Relaxed crystal structures

FePd (P4/mmm), relaxed in r2SCAN:
{"group": "P4/mmm", "cell": {"a": 2.885, "c": 9.806}, "sites": [["Fe", "1a", 0, 0, 0], ["Fe", "2h", 0.5, 0.5, 0.1469], ["Pd", "2g", 0, 0, 0.3043], ["Pd", "1d", 0.5, 0.5, 0.5]]}

FeRh (P4/nmm), relaxed in r2SCAN:
{"group": "P4/nmm", "origin": 2, "cell": {"a": 2.97, "c": 18.201}, "sites": [["Rh", "2c", 0.25, 0.25, 0.0505], ["Rh", "2c", 0.25, 0.25, 0.2125], ["Rh", "2c", 0.25, 0.25, 0.3774], ["Fe", "2c", 0.25, 0.25, 0.8734], ["Fe", "2c", 0.25, 0.25, 0.7049], ["Fe", "2c", 0.25, 0.25, 0.5382]]}

Fe5Ni3 (P4/mmm), relaxed in r2SCAN:
{"group": "P4/mmm", "cell": {"a": 2.884, "c": 10.918}, "sites": [["Fe", "1a", 0, 0, 0], ["Fe", "2h", 0.5, 0.5, 0.1295], ["Fe", "2g", 0, 0, 0.2607], ["Ni", "2h", 0.5, 0.5, 0.3829], ["Ni", "1b", 0, 0, 0.5]]}
